Relaxed point defects in Sn3CaO7 (P-1)

Each is one defect in a periodic cell, named by the atoms that it adds and removes. Nearby atoms may have rearranged, and its site needn't be the most stable one. Unless it was free, the lattice is the bulk crystal's, which may come from another functional.

O in place of one Sn atom (Ca8O57Sn23, charge -6), loosely relaxed in r2SCAN:
88
Lattice="-6.801 4.3399 -6.4009 7.8514 -2.833 -6.4886 -2.0956 -9.8023 -6.4403" pbc="T T T"
O -1.002 -7.935 -16.766
Ca -0.938 -4.938 -15.653
Sn 0.484 -8.376 -15.521
O -2.854 -6.081 -15.537
O -5.447 -6.448 -14.916
O 0.529 -6.506 -14.773
O 2.434 -8.463 -14.594
O 0.122 -1.376 -14.446
O -0.793 -8.926 -13.931
Sn -3.702 -6.627 -13.767
Sn 2.311 -6.475 -13.79
Sn 3.64 -10.036 -13.681
Sn 1.152 -3.049 -13.715
O -0.671 -3.913 -13.57
O -3.544 -4.656 -13.274
O 4.792 -11.679 -12.911
O 2.331 -4.512 -12.901
O -1.906 -6.519 -12.718
O -4.976 -7.088 -12.25
O 1.204 -7.173 -12.229
O -1.3 -0.062 -12.239
Sn -0.622 -7.979 -12.071
Sn -1.864 -4.431 -12.069
Sn -7.939 -4.38 -11.951
Sn -3.208 -0.892 -11.973
O 3.597 -9.226 -11.853
O -4.306 -2.815 -11.789
O 1.317 -2.088 -11.818
O 0.472 -9.623 -11.21
O -1.773 -2.514 -11.2
O -0.122 -4.67 -10.95
O -6.293 -4.633 -10.703
Sn -5.887 -2.351 -10.521
Ca 1.552 -6.034 -10.359
O -2.71 -5.084 -10.364
Sn 2.497 -9.752 -10.335
Ca -4.627 -6.042 -10.297
O 3.49 -5.118 -10.316
Ca -0.856 0.967 -10.33
Sn 0.102 -2.717 -10.237
O -0.735 -7.33 -10.122
O 3.001 -0.336 -10.067
O -3.079 -0.29 -9.974
O 5.385 -7.263 -9.922
O 1.977 -8.089 -9.289
O -4.287 -8.032 -9.2
O -0.327 -0.99 -9.21
Sn -1.269 -5.668 -9.066
O -4.739 -2.988 -9.06
O -6.586 -0.952 -9.098
Sn -3.689 1.412 -9.063
Ca -0.286 -9.298 -8.989
Sn 4.918 -5.655 -9.005
O 1.561 -3.323 -9.025
Ca 3.467 -2.289 -8.851
Ca -2.688 -2.372 -8.814
O -0.945 -3.717 -8.684
O 5.173 -3.703 -8.506
O 0.73 -5.853 -8.106
O -1.64 1.27 -8.09
O -2.453 -6.432 -7.721
O 3.581 -6.116 -7.499
O -4.838 0.933 -7.427
Sn 1.949 -7.461 -7.339
Sn -0.453 -0.333 -7.26
Sn 0.757 -3.928 -7.181
Sn 6.83 -3.821 -7.245
O 0.169 -8.355 -7.043
O -2.292 -1.076 -7.034
O 3.891 -1.065 -7.047
O 0.874 -1.745 -6.659
O -3.669 -3.494 -6.624
O 2.822 -3.535 -6.633
O -5.918 3.39 -6.262
O -0.851 -3.942 -6.155
Sn -3.494 -1.79 -5.577
Sn 2.62 -1.728 -5.628
Sn -4.708 1.85 -5.535
O -0.342 0.642 -5.376
O 1.443 -5.004 -5.211
O -0.966 -6.848 -4.804
O -3.577 0.228 -4.754
O 4.239 -1.96 -4.371
O -1.794 -1.779 -4.358
Ca -0.337 -3.587 -4.142
O 1.652 -2.378 -3.913
Sn -1.61 0.143 -3.789
O -0.172 -0.268 -2.467

O in place of one Sn atom (Ca8O57Sn23, charge +3, atomic moments summing to 2.6 μB), loosely relaxed in r2SCAN:
88
Lattice="-6.801 4.3399 -6.4009 7.8514 -2.833 -6.4886 -2.0956 -9.8023 -6.4403" pbc="T T T"
O -0.406 -7.915 -16.69
O -2.786 -6.123 -15.53
Ca -0.867 -5.067 -15.359
O -5.346 -6.392 -14.974
Sn 0.67 -9.014 -14.948
O 2.642 -8.51 -14.586
O 0.543 -6.887 -14.621
O 0.13 -1.472 -14.565
Sn 2.457 -6.566 -13.865
O -0.944 -9.017 -13.815
Sn 3.605 -10.184 -13.738
Sn -3.658 -6.645 -13.734
Sn 1.286 -3.074 -13.745
O -0.496 -3.972 -13.474
O 2.441 -4.671 -13.02
O -3.563 -4.63 -12.996
O 4.481 -11.859 -12.864
O -1.862 -6.492 -12.695
O 1.07 -7.23 -12.445
O -4.939 -7.075 -12.269
O -1.012 0.065 -12.206
Sn -1.729 -4.483 -12.009
Sn -2.856 -0.749 -12.03
O 3.665 -9.215 -11.892
Sn -0.771 -8.063 -11.928
O -4.545 -2.037 -11.92
O 1.424 -2.171 -11.845
O -7.659 -4.723 -11.364
O -1.73 -2.47 -11.275
O -6.332 -4.417 -11.184
O 0.475 -9.58 -11.14
O -0.146 -4.619 -10.727
Sn -6.112 -2.211 -10.653
Ca 1.537 -6.098 -10.497
Ca -4.676 -5.933 -10.393
Ca -0.569 1.307 -10.352
Sn 2.491 -9.766 -10.275
O 3.46 -5.08 -10.328
O -2.75 -4.914 -10.285
Sn 0.153 -2.586 -10.284
O 5.38 -7.36 -10.134
O 3.116 -0.366 -10.088
O -3.065 -0.284 -10.077
O -0.772 -7.313 -10.023
O 2.146 -8.022 -9.261
O -4.925 -3.143 -9.266
O -0.207 -0.888 -9.263
O -4.155 -7.944 -9.201
Sn 5.01 -5.637 -9.186
O -6.526 -0.876 -9.203
Sn -1.347 -5.613 -9.069
Ca -2.809 -2.404 -9.095
O 1.495 -3.328 -8.991
Ca 3.485 -2.48 -9.012
Sn -3.554 1.372 -9.036
Ca -0.236 -9.17 -8.592
O 5.284 -3.708 -8.525
O -1.055 -3.717 -8.348
O 0.625 -5.894 -8.119
O -1.629 1.263 -8.135
O 3.901 -6.085 -7.517
O -4.732 0.803 -7.458
Sn 2.383 -7.375 -7.36
O -2.426 -6.258 -7.432
Sn 7.048 -3.905 -7.374
O 0.355 -7.138 -7.297
O 3.574 -0.871 -7.268
Sn -0.586 -0.386 -7.29
Sn 0.672 -3.774 -7.222
O -2.374 -1.248 -7.175
O 2.676 -3.637 -6.455
O 0.663 -1.852 -6.46
O -5.747 3.283 -6.536
O -3.559 -3.721 -6.379
O -0.312 -4.608 -5.703
Sn -2.338 -5.271 -5.563
Sn -3.527 -1.693 -5.609
Sn 2.579 -1.678 -5.61
Sn -4.651 1.851 -5.623
O -0.463 0.643 -5.423
O -3.516 0.247 -4.783
O -1.266 -6.76 -4.638
O 4.352 -1.862 -4.583
O -1.823 -1.816 -4.41
Ca -0.14 -3.216 -3.924
O 1.835 -2.424 -3.895
Sn -1.579 0.175 -3.79
O -0.045 -0.295 -2.606

O in place of one Sn atom (Ca8O57Sn23, charge +1, atomic moments summing to 0.9 μB), loosely relaxed in r2SCAN:
88
Lattice="-6.801 4.3399 -6.4009 7.8514 -2.833 -6.4886 -2.0956 -9.8023 -6.4403" pbc="T T T"
O -0.481 -8.035 -16.869
O -2.809 -6.074 -15.527
Ca -0.858 -5.089 -15.357
Sn 0.666 -8.857 -15.057
O 0.679 -6.796 -14.962
O -5.365 -6.383 -14.949
O 0.127 -1.449 -14.555
O 2.64 -8.544 -14.541
O -0.884 -8.961 -13.84
Sn 2.377 -6.581 -13.805
Sn 3.626 -10.233 -13.718
Sn -3.648 -6.643 -13.742
Sn 1.277 -3.047 -13.733
O -0.508 -3.954 -13.482
O -3.573 -4.648 -12.981
O 2.453 -4.635 -13.032
O 4.544 -11.789 -12.921
O -1.816 -6.49 -12.749
O 1.162 -7.214 -12.292
O -4.919 -7.094 -12.271
O -1.028 -0.126 -12.2
Sn -1.727 -4.502 -12.015
Sn -2.878 -0.805 -12.016
O 3.68 -9.206 -11.859
Sn -0.677 -8.024 -11.937
O -4.607 -2.063 -11.861
O 1.431 -2.18 -11.822
O -7.689 -4.693 -11.458
O -6.31 -4.48 -11.215
O -1.782 -2.546 -11.22
O 0.47 -9.596 -11.112
O -0.13 -4.644 -10.753
Sn -6.084 -2.424 -10.459
Ca -0.624 1.278 -10.502
Ca 1.559 -6.089 -10.412
Ca -4.665 -5.988 -10.362
Sn 2.472 -9.731 -10.276
O 3.486 -5.092 -10.319
O -2.739 -5.027 -10.335
Sn 0.128 -2.609 -10.278
O 5.385 -7.366 -10.103
O -3.062 -0.266 -10.072
O 3.138 -0.336 -10.101
O -0.776 -7.328 -10.003
O -0.205 -0.886 -9.272
O -4.156 -7.959 -9.228
O 2.108 -8.03 -9.201
O -4.762 -3.207 -9.185
O -6.485 -0.917 -9.171
Sn -1.358 -5.62 -9.067
Sn 5.014 -5.641 -9.146
Sn -3.563 1.411 -9.069
O 1.509 -3.342 -9.003
Ca 3.482 -2.426 -9.02
Ca -2.767 -2.324 -9.021
Ca -0.295 -9.189 -8.548
O -1.026 -3.679 -8.452
O 5.235 -3.706 -8.523
O -1.613 1.285 -8.168
O 0.59 -5.874 -8.091
O 3.842 -6.117 -7.51
O -4.722 0.816 -7.476
O -2.449 -6.19 -7.443
Sn 2.322 -7.394 -7.294
O 0.303 -7.123 -7.282
Sn 6.962 -3.816 -7.312
O 3.583 -0.903 -7.254
Sn -0.54 -0.322 -7.307
Sn 0.653 -3.74 -7.234
O -2.317 -1.205 -7.124
O -5.77 3.257 -6.559
O 0.695 -1.805 -6.515
O -3.577 -3.699 -6.357
O 2.63 -3.673 -6.423
O -0.471 -4.431 -5.776
Sn -2.349 -5.253 -5.558
Sn -3.519 -1.703 -5.602
Sn 2.585 -1.675 -5.629
Sn -4.653 1.857 -5.636
O -0.406 0.67 -5.431
O -3.512 0.247 -4.788
O -1.197 -6.71 -4.641
O 4.313 -1.86 -4.521
O -1.813 -1.819 -4.395
Ca -0.15 -3.27 -3.895
O 1.804 -2.426 -3.925
Sn -1.555 0.168 -3.809
O -0.072 -0.34 -2.601

O in place of one Sn atom (Ca8O57Sn23, charge -1, atomic moments summing to 0.9 μB), loosely relaxed in r2SCAN:
88
Lattice="-6.801 4.3399 -6.4009 7.8514 -2.833 -6.4886 -2.0956 -9.8023 -6.4403" pbc="T T T"
O -1.016 -7.756 -16.619
Ca -0.767 -5.232 -15.602
Sn 0.491 -8.5 -15.517
O -2.86 -5.792 -15.404
O -5.411 -6.441 -14.911
O 2.525 -8.521 -14.569
O 0.598 -6.679 -14.566
O 0.209 -1.501 -14.578
O -0.727 -9.012 -13.875
Sn 3.638 -10.172 -13.759
Sn -3.709 -6.535 -13.722
Sn 2.362 -6.685 -13.594
O -0.497 -4.021 -13.621
Sn 1.266 -3.066 -13.611
O 4.873 -11.679 -13.054
O -3.646 -4.575 -12.941
O 2.452 -4.636 -12.946
O -1.876 -6.482 -12.699
O -1.121 -0.048 -12.335
O -4.924 -7.108 -12.223
O 1.223 -7.212 -12.058
Sn -1.769 -4.449 -12.09
Sn -2.926 -0.889 -12.133
Sn -0.643 -8.007 -12.025
O 3.625 -9.098 -11.93
Sn -7.891 -4.368 -11.874
O -4.556 -2.014 -11.911
O 1.397 -2.127 -11.811
O -1.678 -2.5 -11.312
O 0.494 -9.626 -11.184
O -0.107 -4.644 -10.873
O -6.351 -4.789 -10.626
O 3.609 -5.283 -10.454
Ca -4.536 -5.962 -10.351
Ca -0.78 0.994 -10.402
Sn 2.497 -9.663 -10.29
O -2.676 -4.843 -10.26
O 5.598 -7.393 -10.167
Ca 1.6 -5.977 -10.239
Sn 0.164 -2.663 -10.248
O -0.857 -7.317 -10.078
O -2.961 -0.223 -10.12
O 2.948 -0.45 -10.045
O -5.986 -2.213 -9.516
O -4.155 -8.012 -9.237
O 1.952 -8.032 -9.195
O -0.247 -0.962 -9.248
Sn 5.031 -5.755 -9.147
Sn -1.235 -5.596 -9.087
O 1.633 -3.357 -9.095
Ca -2.711 -2.309 -9.138
O -6.033 -0.846 -9.135
Sn -3.529 1.388 -9.019
Ca -0.241 -9.232 -8.898
O -4.879 -2.858 -8.943
Ca 3.547 -2.356 -8.937
O 5.263 -3.778 -8.603
O -0.929 -3.611 -8.542
O 0.683 -5.776 -8.089
O -1.565 1.324 -8.101
O 3.791 -6.22 -7.628
O -2.491 -6.126 -7.56
Sn 6.956 -3.85 -7.366
O -4.775 0.91 -7.402
Sn 0.763 -3.836 -7.311
Sn -0.436 -0.337 -7.3
Sn 1.932 -7.361 -7.204
O -2.286 -1.173 -7.195
O 3.892 -1.156 -7.096
O 0.175 -8.283 -6.96
O 0.797 -1.851 -6.558
O -3.528 -3.675 -6.486
O 2.683 -3.671 -6.475
O -5.902 3.393 -6.233
O -0.545 -4.329 -5.907
Sn -2.338 -5.216 -5.662
Sn -3.45 -1.694 -5.654
Sn 2.679 -1.733 -5.61
Sn -4.652 1.891 -5.53
O -0.345 0.629 -5.429
O -1.456 -6.831 -4.927
O -3.505 0.215 -4.775
O -1.735 -1.828 -4.474
O 4.386 -1.828 -4.42
Ca -0.11 -3.325 -4.013
O 1.85 -2.467 -3.913
Sn -1.543 0.123 -3.837
O -0.059 -0.426 -2.618

O in place of one Sn atom (Ca8O57Sn23, charge -3, atomic moments summing to 0.9 μB), loosely relaxed in r2SCAN:
88
Lattice="-6.801 4.3399 -6.4009 7.8514 -2.833 -6.4886 -2.0956 -9.8023 -6.4403" pbc="T T T"
O -1.026 -7.804 -16.661
Ca -0.556 -5.107 -15.588
Sn 0.49 -8.474 -15.529
O -2.792 -5.762 -15.406
O -5.389 -6.381 -14.917
O 0.588 -6.702 -14.552
O 2.444 -8.623 -14.508
O 0.153 -1.423 -14.543
O -0.754 -9.017 -13.887
Sn 3.611 -10.2 -13.76
Sn -3.683 -6.516 -13.731
Sn 1.273 -3.095 -13.688
Sn 2.32 -6.71 -13.578
O -0.577 -3.939 -13.571
O 4.861 -11.678 -13.036
O -3.681 -4.55 -12.958
O 2.476 -4.661 -12.919
O -1.875 -6.481 -12.717
O -1.157 -0.026 -12.324
O -4.909 -7.085 -12.228
Sn -2.97 -0.869 -12.158
Sn -1.797 -4.438 -12.106
Sn -0.632 -7.988 -12.05
O 1.236 -7.217 -11.996
O -4.675 -1.887 -12.041
O 3.624 -9.164 -11.928
Sn -7.881 -4.371 -11.884
O 1.391 -2.144 -11.857
O -1.758 -2.481 -11.291
O 0.493 -9.617 -11.204
O -0.117 -4.616 -10.882
O -6.364 -4.861 -10.665
O -2.665 -4.954 -10.351
Ca -0.814 1.022 -10.405
Sn 2.533 -9.654 -10.275
Ca -4.556 -5.972 -10.3
Ca 1.614 -5.914 -10.263
O 3.594 -5.104 -10.325
Sn 0.125 -2.638 -10.297
O 5.499 -7.384 -10.172
O -3 -0.131 -10.167
O -0.859 -7.312 -10.094
O 2.921 -0.47 -10.046
O -4.953 -2.606 -9.739
O -0.326 -0.953 -9.262
O -4.153 -8.016 -9.24
O 1.962 -8 -9.223
Sn 5.063 -5.722 -9.129
Sn -1.255 -5.589 -9.105
O 1.57 -3.303 -9.098
Ca -2.703 -2.143 -9.128
Ca 3.522 -2.39 -8.968
O -6.414 -0.907 -9.024
Sn -3.565 1.455 -9.032
Ca -0.234 -9.205 -8.942
O -4.423 -3.423 -8.747
O 5.277 -3.72 -8.588
O -0.985 -3.599 -8.569
O 0.651 -5.749 -8.137
O -1.584 1.343 -8.113
O 3.796 -6.197 -7.639
O -2.529 -6.108 -7.579
O -4.729 0.953 -7.405
Sn 1.921 -7.342 -7.251
Sn 0.71 -3.817 -7.323
Sn 6.951 -3.835 -7.347
Sn -0.449 -0.308 -7.297
O -2.28 -1.167 -7.133
O 3.895 -1.247 -7.092
O 0.153 -8.256 -6.999
O 0.776 -1.831 -6.599
O 2.637 -3.643 -6.488
O -3.605 -3.721 -6.254
O -5.895 3.393 -6.247
O -0.598 -4.308 -5.926
Sn -2.37 -5.235 -5.648
Sn -3.456 -1.718 -5.606
Sn 2.64 -1.715 -5.615
Sn -4.642 1.895 -5.535
O -0.343 0.633 -5.418
O -1.448 -6.837 -4.948
O -3.475 0.227 -4.781
O -1.714 -1.864 -4.429
O 4.35 -1.811 -4.4
Ca -0.079 -3.529 -3.927
O 1.788 -2.403 -3.911
Sn -1.531 0.107 -3.822
O -0.049 -0.366 -2.583

O in place of one Sn atom (Ca8O57Sn23, charge -5, atomic moments summing to 0.9 μB), loosely relaxed in r2SCAN:
88
Lattice="-6.801 4.3399 -6.4009 7.8514 -2.833 -6.4886 -2.0956 -9.8023 -6.4403" pbc="T T T"
O -0.982 -7.981 -16.794
Ca -0.961 -4.907 -15.629
Sn 0.49 -8.384 -15.531
O -2.859 -6.063 -15.495
O -5.447 -6.45 -14.912
O 0.501 -6.521 -14.772
O 2.427 -8.478 -14.596
O 0.142 -1.369 -14.473
O -0.785 -8.986 -13.931
Sn 2.296 -6.483 -13.808
Sn 3.629 -10.052 -13.681
Sn -3.716 -6.613 -13.744
Sn 1.159 -3.031 -13.709
O -0.658 -3.911 -13.55
O -3.588 -4.636 -13.139
O 4.819 -11.676 -12.953
O 2.306 -4.522 -12.905
O -1.907 -6.524 -12.699
O 1.199 -7.205 -12.25
O -4.959 -7.085 -12.23
O -1.175 -0.052 -12.232
Sn -0.623 -8.01 -12.076
Sn -1.812 -4.467 -12.05
Sn -7.93 -4.376 -11.958
Sn -2.991 -0.924 -12.013
O 3.574 -9.254 -11.851
O -4.33 -2.541 -11.794
O 1.337 -2.079 -11.811
O 0.457 -9.652 -11.198
O -1.724 -2.519 -11.208
O -0.09 -4.656 -10.89
O -6.271 -4.597 -10.72
Sn -5.968 -2.302 -10.525
Ca 1.568 -6.088 -10.389
Sn 2.487 -9.77 -10.32
Ca -4.596 -6.007 -10.294
O 3.463 -5.07 -10.325
O -2.682 -5.003 -10.318
Ca -0.835 0.988 -10.303
Sn 0.144 -2.7 -10.214
O -0.728 -7.322 -10.131
O 3.02 -0.325 -10.088
O 5.379 -7.243 -9.956
O -3.127 -0.322 -10.035
O 1.999 -8.099 -9.264
O -4.285 -8.029 -9.21
O -0.319 -0.985 -9.212
Sn 4.917 -5.627 -9.055
O -4.793 -2.966 -9.083
O -6.61 -0.92 -9.092
Sn -3.668 1.39 -9.059
Ca -0.269 -9.272 -8.953
Sn -1.25 -5.669 -9.046
O 1.586 -3.25 -8.959
Ca -2.723 -2.416 -8.88
Ca 3.511 -2.267 -8.905
O -0.911 -3.7 -8.601
O 5.193 -3.697 -8.508
O 0.772 -5.833 -8.14
O -1.66 1.263 -8.08
O -2.479 -6.414 -7.739
O 3.661 -6.141 -7.519
O -4.815 0.912 -7.422
Sn 1.982 -7.425 -7.325
Sn 6.884 -3.806 -7.293
Sn -0.454 -0.361 -7.265
Sn 0.782 -3.956 -7.181
O -2.279 -1.143 -7.072
O 0.188 -8.279 -7.026
O 3.868 -1.118 -7.042
O -3.677 -3.484 -6.642
O 0.786 -1.862 -6.555
O 2.818 -3.65 -6.517
O -5.865 3.413 -6.323
O -0.919 -4.194 -6.163
Sn -3.54 -1.759 -5.608
Sn 2.613 -1.771 -5.604
Sn -4.695 1.87 -5.551
O -0.345 0.632 -5.405
O 0.971 -4.935 -5.283
O -1.057 -6.88 -4.761
O -3.563 0.241 -4.786
O 4.248 -1.977 -4.361
O -1.821 -1.768 -4.4
Ca -0.362 -3.515 -4.095
O 1.664 -2.415 -3.891
Sn -1.604 0.158 -3.819
O -0.15 -0.279 -2.534

Ca in place of one O atom (Ca9O55Sn24, charge +2), loosely relaxed in r2SCAN:
88
Lattice="-6.801 4.3399 -6.4009 7.8514 -2.833 -6.4886 -2.0956 -9.8023 -6.4403" pbc="T T T"
O -0.953 -7.838 -16.798
Sn 0.447 -8.412 -15.522
Ca -0.96 -4.98 -15.508
O -2.837 -6.075 -15.415
O -5.402 -6.484 -14.908
O 0.583 -6.47 -14.892
O 2.42 -8.49 -14.522
O 0.146 -1.417 -14.519
O -0.741 -8.931 -13.909
Sn 2.253 -6.519 -13.85
Sn 1.26 -3.063 -13.759
Sn 3.6 -10.16 -13.7
Sn -3.676 -6.626 -13.668
O -0.533 -3.944 -13.546
O -3.648 -4.576 -13.051
O 4.863 -11.665 -13.032
O 2.538 -4.63 -12.968
O -1.829 -6.474 -12.707
O -4.935 -7.072 -12.203
O -1.102 -0.075 -12.246
O 1.317 -7.062 -12.138
Sn -1.835 -4.437 -12.096
Sn -2.942 -0.877 -12.074
Sn -0.57 -7.984 -12.04
Sn -7.924 -4.386 -12.015
O -4.667 -2.112 -11.867
O 1.421 -2.115 -11.9
O 3.638 -9.421 -11.777
O -1.787 -2.489 -11.29
O 0.536 -9.634 -11.222
Ca 3.363 -7.414 -11.027
O -0.209 -4.512 -10.857
O -6.262 -4.484 -10.757
O 3.585 -5.256 -10.453
Sn 0.153 -2.552 -10.385
Sn -5.973 -2.48 -10.359
Ca -4.613 -5.958 -10.3
O -2.697 -4.963 -10.31
Ca -0.76 0.984 -10.316
Sn 2.426 -9.991 -10.193
Ca 1.456 -5.644 -10.249
O -0.69 -7.297 -10.114
O 5.426 -7.283 -10.095
O -3.115 -0.334 -10.09
O 3.033 -0.272 -10.12
O 2.098 -8.088 -9.306
O -4.17 -7.948 -9.192
O 1.585 -3.332 -9.197
O -0.311 -1.002 -9.219
O -6.493 -0.901 -9.205
Sn -1.277 -5.662 -9.107
Ca -2.602 -2.332 -9.057
Ca -0.269 -9.302 -8.963
Sn 5.027 -5.618 -9.028
O -4.626 -3.072 -8.981
Ca 3.492 -2.222 -8.959
Sn -3.579 1.325 -9.047
O 5.186 -3.671 -8.519
O -0.994 -3.784 -8.336
O 0.757 -5.798 -8.111
O -1.63 1.233 -8.05
O 3.713 -6.177 -7.557
O -2.421 -6.275 -7.547
Sn 0.829 -3.838 -7.365
O -4.759 0.862 -7.426
Sn 1.944 -7.388 -7.336
Sn 6.91 -3.814 -7.308
Sn -0.429 -0.325 -7.257
O 0.151 -8.239 -7.071
O -2.235 -1.272 -7.108
O 3.867 -1.162 -7.075
O 0.814 -1.845 -6.635
O 2.699 -3.702 -6.472
O -5.855 3.424 -6.335
Sn -1.965 -5.068 -5.864
O -0.081 -4.449 -5.712
Sn 2.632 -1.764 -5.632
Sn -3.46 -1.493 -5.587
Sn -4.67 1.927 -5.594
O -0.304 0.653 -5.4
O -1.116 -6.754 -4.859
O -3.525 0.327 -4.731
O 4.298 -2.07 -4.417
O -1.796 -1.734 -4.386
Ca -0.142 -3.196 -3.886
O 1.803 -2.364 -3.882
Sn -1.527 0.225 -3.793
O -0.11 -0.403 -2.57

Ca in place of one O atom (Ca9O55Sn24, charge +4), loosely relaxed in r2SCAN:
88
Lattice="-6.801 4.3399 -6.4009 7.8514 -2.833 -6.4886 -2.0956 -9.8023 -6.4403" pbc="T T T"
O -0.996 -7.851 -16.795
Sn 0.464 -8.524 -15.595
O -2.973 -5.892 -15.423
Ca -0.955 -5.153 -15.386
O 0.749 -6.563 -14.979
O -5.516 -6.394 -14.642
O 2.355 -8.569 -14.503
O -0.666 -8.92 -13.954
Sn 2.443 -6.645 -13.754
Sn 1.201 -3.012 -13.816
Sn 3.574 -10.079 -13.705
Sn -3.705 -6.51 -13.66
O -0.799 -3.572 -13.682
O 4.769 -11.68 -13.157
O 2.443 -4.58 -13.108
O -1.731 -6.389 -12.913
O -3.761 -4.589 -12.826
O 1.307 -7.034 -12.165
O -1.048 -0.154 -12.219
Sn -0.494 -7.876 -12.083
Sn -8.065 -4.416 -12.085
Sn -1.771 -4.418 -12.082
Sn -2.887 -0.94 -12.063
O -4.689 -7.28 -11.989
O 3.733 -9.15 -11.871
O 1.372 -2.102 -11.944
O -4.907 -2.077 -11.743
O 0.57 -9.55 -11.252
O -1.885 -2.525 -11.141
O 0.005 -4.519 -11.05
O -6.361 -4.714 -10.92
O -2.486 -5.182 -10.371
O 3.885 -5.237 -10.385
Ca -0.843 1.064 -10.382
Sn 2.487 -9.543 -10.3
Ca 1.72 -5.835 -10.269
Sn 0.149 -2.616 -10.343
Ca -4.513 -5.65 -10.228
Sn -6.101 -2.839 -10.191
O 2.943 -0.425 -10.156
O 5.314 -7.556 -10.105
O -0.829 -7.401 -10.102
O -3.273 -0.201 -10.057
O 1.993 -7.934 -9.223
O -4.249 -7.695 -9.191
O -0.424 -0.979 -9.25
O -4.525 -3.363 -9.076
O 1.612 -3.24 -9.104
O -6.535 -1.138 -9.125
Ca -0.492 -9.442 -9.01
Sn -1.189 -5.733 -9.005
Ca 3.636 -2.447 -8.999
Sn -3.562 1.567 -8.995
Sn 4.997 -6.075 -8.841
Ca -2.636 -2.225 -8.828
O -0.952 -3.698 -8.569
O 7.084 -5.729 -8.427
O 4.969 -4.121 -8.314
O 0.706 -5.732 -8.053
O -1.625 1.302 -8.043
Sn 6.759 -3.833 -7.49
O 3.564 -6.311 -7.415
O -2.454 -6.104 -7.43
Sn 0.701 -3.755 -7.368
Sn -0.326 -0.221 -7.383
O -4.716 0.859 -7.43
O -0.048 -8.209 -7.172
Sn 1.792 -7.429 -7.232
O 3.96 -1.323 -7.088
O 0.847 -1.763 -6.574
O -1.877 -1.321 -6.537
O -5.949 3.416 -6.518
O -3.506 -3.613 -6.426
O 2.523 -3.764 -6.236
O -0.528 -4.062 -5.715
Sn -3.645 -1.63 -5.667
Sn -2.291 -5.141 -5.578
Sn 2.707 -1.68 -5.617
Sn -4.748 1.937 -5.626
O -0.147 0.677 -5.51
O -1.155 -6.825 -4.832
O -3.504 0.234 -4.785
Ca -0.484 -1.938 -4.533
Ca 1.255 -4.399 -4.334
O 4.261 -1.803 -4.274
Sn -1.652 1.041 -4.273
O 1.663 -2.237 -3.854
O -0.632 -0.255 -2.997

Ca in place of one O atom (Ca9O55Sn24, charge +3, atomic moments summing to 0.7 μB), loosely relaxed in r2SCAN:
88
Lattice="-6.801 4.3399 -6.4009 7.8514 -2.833 -6.4886 -2.0956 -9.8023 -6.4403" pbc="T T T"
O -0.93 -7.94 -16.837
Sn 0.435 -8.451 -15.504
Ca -0.97 -4.954 -15.479
O -2.808 -6.113 -15.419
O -5.38 -6.479 -14.908
O 0.521 -6.493 -14.927
O 0.112 -1.438 -14.565
O 2.405 -8.474 -14.488
O -0.753 -8.945 -13.885
Sn 2.159 -6.492 -13.87
Sn 1.262 -3.055 -13.785
Sn 3.603 -10.169 -13.687
Sn -3.665 -6.628 -13.663
O -0.509 -3.96 -13.522
O 4.907 -11.66 -13.065
O -3.625 -4.565 -13.081
O 2.523 -4.633 -12.969
O -1.838 -6.469 -12.679
O -1.086 -0.068 -12.255
O -4.929 -7.065 -12.201
O 1.26 -7.021 -12.142
Sn -1.839 -4.43 -12.08
Sn -2.932 -0.863 -12.099
Sn -0.601 -7.983 -12.009
Sn -7.88 -4.457 -12.016
O -4.648 -2.108 -11.876
O 1.429 -2.106 -11.926
O 3.732 -9.394 -11.771
O -1.778 -2.471 -11.314
O 0.563 -9.612 -11.217
Ca 3.28 -7.397 -11.105
O -6.229 -4.495 -10.751
O -0.233 -4.49 -10.813
O 3.574 -5.264 -10.504
Sn -5.942 -2.493 -10.361
Sn 0.164 -2.519 -10.414
O 5.41 -7.302 -10.261
Ca -4.608 -5.973 -10.283
O -2.713 -4.93 -10.288
Ca -0.769 0.977 -10.305
Sn 2.457 -9.986 -10.179
Ca 1.443 -5.614 -10.221
O -0.711 -7.286 -10.074
O -3.101 -0.322 -10.109
O 3.055 -0.287 -10.115
O 2.134 -8.074 -9.326
O -4.129 -7.933 -9.17
O 1.559 -3.318 -9.188
O -0.321 -1.014 -9.207
O -6.522 -0.907 -9.23
Sn -1.289 -5.632 -9.085
Sn 5.022 -5.601 -9.096
Ca -2.595 -2.338 -9.079
Ca -0.269 -9.319 -8.953
Sn -3.56 1.324 -9.043
O -4.634 -3.05 -8.94
Ca 3.475 -2.229 -8.94
O 5.184 -3.661 -8.537
O -1.037 -3.794 -8.253
O 0.754 -5.789 -8.09
O -1.633 1.223 -8.035
O 3.728 -6.165 -7.604
O -2.467 -6.18 -7.489
O -4.74 0.836 -7.427
Sn 1.958 -7.38 -7.347
Sn 0.803 -3.829 -7.35
Sn 6.908 -3.819 -7.327
Sn -0.438 -0.335 -7.245
O 0.161 -8.227 -7.072
O -2.25 -1.289 -7.113
O 3.87 -1.147 -7.07
O 0.793 -1.853 -6.587
O 2.69 -3.69 -6.48
O -5.831 3.399 -6.393
Sn -1.901 -5.244 -5.742
O -0.093 -4.473 -5.683
Sn 2.64 -1.749 -5.624
Sn -3.49 -1.428 -5.607
Sn -4.659 1.931 -5.599
O -0.319 0.649 -5.386
O -1.095 -6.845 -4.805
O -3.528 0.353 -4.71
O 4.322 -2.045 -4.437
O -1.829 -1.733 -4.397
Ca -0.119 -3.141 -3.911
O 1.831 -2.348 -3.871
Sn -1.531 0.23 -3.778
O -0.102 -0.452 -2.599
